Relaxed structures: In0.8125Ga0.1875As/AlAs0.375Sb0.625 on In0.75Al0.25As(001)

Each layer is strained to the substrate's lattice, and an alloy is one quasirandom cell.

A superlattice of the two layers (Al24As35Ga5In19Sb13), relaxed in r2SCAN:
96
Lattice="8.4584 0 0 0 8.4584 0 0 0 35.9707" pbc="T T T"
Ga 4.218 4.242 0.636
In 4.221 8.447 0.636
In -0.001 0.047 0.749
In 0.001 4.182 0.693
As 2.225 4.218 2.098
As 6.228 4.308 2.137
As 2.152 0.015 2.232
As 6.296 8.367 2.269
In 6.283 2.147 3.688
In 2.18 2.159 3.723
In 2.148 6.303 3.693
Ga 6.294 6.299 3.667
As 8.35 6.325 5.082
As 8.453 2.12 5.172
As 4.324 6.244 5.209
As 4.241 2.213 5.333
In 8.443 4.246 6.695
Ga 4.254 4.254 6.715
In 4.247 8.429 6.721
In 8.437 8.432 6.699
As 2.216 4.247 8.142
As 6.251 4.233 8.165
As 2.121 8.449 8.262
As 6.337 8.457 8.287
In 2.162 2.159 9.787
In 6.308 2.158 9.78
In 2.161 6.306 9.784
In 6.305 6.303 9.777
As 8.447 2.135 11.297
As 8.454 6.321 11.265
As 4.256 2.219 11.43
As 4.243 6.247 11.405
In 8.419 8.436 12.818
In 8.427 4.249 12.856
Ga 4.263 4.251 12.874
In 4.266 8.446 12.871
As 2.209 4.237 14.247
As 2.098 8.455 14.323
As 6.256 4.325 14.4
As 6.358 8.358 14.478
In 2.115 2.137 15.811
In 2.134 6.324 15.833
In 6.341 2.132 15.907
Ga 6.327 6.325 15.919
As 8.41 6.322 17.347
As 0.046 2.132 17.435
As 4.182 2.115 17.419
As 4.281 6.344 17.378
Al 4.14 0.008 18.72
Al 0.096 4.247 18.748
Al 4.141 4.225 18.723
Al 0.096 8.439 18.716
Sb 6.34 0.013 20.196
As 2.131 4.235 20.187
Sb 6.334 4.215 20.209
As 2.125 8.45 20.174
Al 2.123 2.113 21.585
Al 2.189 6.345 21.555
Al 6.239 6.346 21.733
Al 6.343 2.111 21.785
As 0.045 2.114 23.052
As 4.186 2.112 23.051
Sb 0.03 6.345 23.131
As 4.172 6.345 23.076
Al 4.204 0.009 24.43
Al 4.204 4.219 24.431
Al 0.016 0.14 24.552
Al 0.016 4.09 24.552
Sb 2.151 0.045 26.084
Sb 6.301 0.044 26.078
Sb 2.149 4.184 26.088
Sb 6.303 4.185 26.082
Al 2.115 6.347 27.591
Al 6.346 6.347 27.635
Al 2.23 2.111 27.717
Al 6.214 2.112 27.754
Sb 0.024 2.103 29.205
As 4.19 2.113 29.205
Sb 4.199 6.345 29.201
Sb 0.036 6.355 29.217
Al 4.126 0.119 30.677
Al 4.127 4.111 30.671
Al 0.121 0.01 30.829
Al 0.126 4.219 30.785
As 2.186 0.045 32.236
Sb 6.291 0.044 32.214
As 2.167 4.183 32.203
Sb 6.318 4.185 32.174
Al 2.256 6.326 33.528
Al 2.146 2.131 33.685
Al 6.179 6.325 33.69
Al 6.336 2.134 33.829
Sb 0.028 6.359 34.969
As 0.032 2.101 35.066
As 4.217 2.211 35.141
As 4.175 6.25 35.106
